Relaxed surfaces of YSc7Au8S16 (Pm)

Miller indices refer to the conventional cell with roughly a = 12.4 Å, b = 3.9 Å, c = 14.1 Å, beta = 90.3°. A slab's termination, or an adsorbate's site, needn't be the most stable one. Unless it was free, the lattice is the bulk crystal's, which may come from another functional.

A (100) slab (8 Au, 16 S, 7 Sc and 1 Y atoms), relaxed in r2SCAN with the first 13 atoms held:
32
Lattice="3.8632 0 0 0 14.2044 0 0 0 26.5375" pbc="T T F"
S 0 1.843 10.923
Sc 1.932 3.497 11.596
Sc 1.932 10.492 11.57
Au 0 6.987 12.107
Au 0 14.068 12.156
S 0 11.822 12.714
S 0 4.776 12.758
S 1.932 2.409 13.972
S 1.932 9.473 13.961
Au 1.932 0.172 14.545
Au 1.932 7.246 14.56
Sc 0 10.767 15.125
Sc 0 3.683 15.152
S 1.932 0.98 7.5
S 1.932 7.905 7.709
Au 1.932 3.076 8.51
Au 1.932 10.092 8.486
Y 0 14.16 8.982
Sc 0 7.017 9.059
S 1.932 12.163 9.541
S 1.932 5.152 9.577
S 0 8.887 10.839
S 1.932 5.326 15.811
S 1.932 12.431 15.762
S 0 1.923 17.118
S 0 9.018 17.107
Sc 1.932 0.046 17.571
Sc 1.932 7.152 17.599
Au 0 11.107 18.128
Au 0 4.006 18.155
S 0 6.204 18.917
S 0 13.303 18.887

A (100) slab (8 Au, 16 S, 7 Sc and 1 Y atoms), relaxed in r2SCAN with the first 12 atoms held:
32
Lattice="3.8632 0 0 0 14.2044 0 0 0 26.4545" pbc="T T F"
Sc 1.932 0.046 11.343
Sc 1.932 7.132 11.39
Au 0 3.63 11.948
Au 0 10.726 11.918
S 0 12.963 12.492
S 0 5.854 12.577
S 1.932 1.214 13.696
S 1.932 8.202 13.775
Au 1.932 3.406 14.42
Au 1.932 10.425 14.36
Sc 0 6.953 14.969
Y 0 14.082 15.032
S 1.932 2.589 7.585
S 1.932 9.671 7.605
Au 1.932 0.39 8.345
Au 1.932 7.478 8.375
Sc 0 3.528 8.908
Sc 0 10.621 8.916
S 1.932 5.395 9.408
S 1.932 12.503 9.363
S 0 1.707 10.692
S 0 8.777 10.716
S 1.932 5.314 15.689
S 1.932 12.286 15.687
S 0 8.731 16.946
S 0 1.685 17.162
Sc 1.932 10.554 17.505
Sc 1.932 3.556 17.555
Au 0 6.677 18.024
Au 0 13.758 18.119
S 0 11.537 18.809
S 0 4.517 18.862
